Relaxed crystal structures

La (P6/mmm), relaxed in r2SCAN+rVV10:
{"group": "P6/mmm", "cell": {"a": 5.919, "c": 3.578}, "sites": [["La", "1a", 0, 0, 0], ["La", "2d", "1/3", "2/3", 0.5]]}

La (P63/mmc), no spin, relaxed in r2SCAN+rVV10:
{"group": "P6_3/mmc", "cell": {"a": 3.778, "c": 5.96}, "sites": [["La", "2c", "1/3", "2/3", 0.25]]}

La (I-43m), relaxed in r2SCAN+rVV10:
{"group": "I-43m", "cell": {"a": 12.695}, "sites": [["La", "2a", 0, 0, 0], ["La", "8c", 0.3184, 0.3184, 0.3184], ["La", "24g", 0.3683, 0.3683, 0.0445], ["La", "24g", 0.0947, 0.0947, 0.2823]]}

La (Fm-3m), relaxed in r2SCAN+rVV10:
{"group": "Fm-3m", "cell": {"a": 15.666}, "sites": [["La", "48h", 0, 0.1664, 0.1664], ["La", "24e", 0.3348, 0, 0], ["La", "32f", 0.3323, 0.3323, 0.3323]]}

La (P4/mmm), relaxed in r2SCAN+rVV10:
{"group": "P4/mmm", "cell": {"a": 10.62, "c": 10.233}, "sites": [["La", "1a", 0, 0, 0], ["La", "1b", 0, 0, 0.5], ["La", "1c", 0.5, 0.5, 0], ["La", "2e", 0, 0.5, 0.5], ["La", "2f", 0, 0.5, 0], ["La", "4j", 0.2533, 0.2533, 0], ["La", "4k", 0.2437, 0.2437, 0.5], ["La", "8s", 0.2505, 0, 0.2481], ["La", "8t", 0.2518, 0.5, 0.2566]]}

La (Fm-3m), relaxed in PBEsol:
{"group": "Fm-3m", "cell": {"a": 15.306}, "sites": [["La", "48h", 0, 0.1672, 0.1672], ["La", "24e", 0.3333, 0, 0], ["La", "32f", 0.3326, 0.3326, 0.3326]]}

La (Fm-3m), relaxed in PBEsol:
{"group": "Fm-3m", "cell": {"a": 5.121}, "sites": [["La", "4a", 0, 0, 0]]}
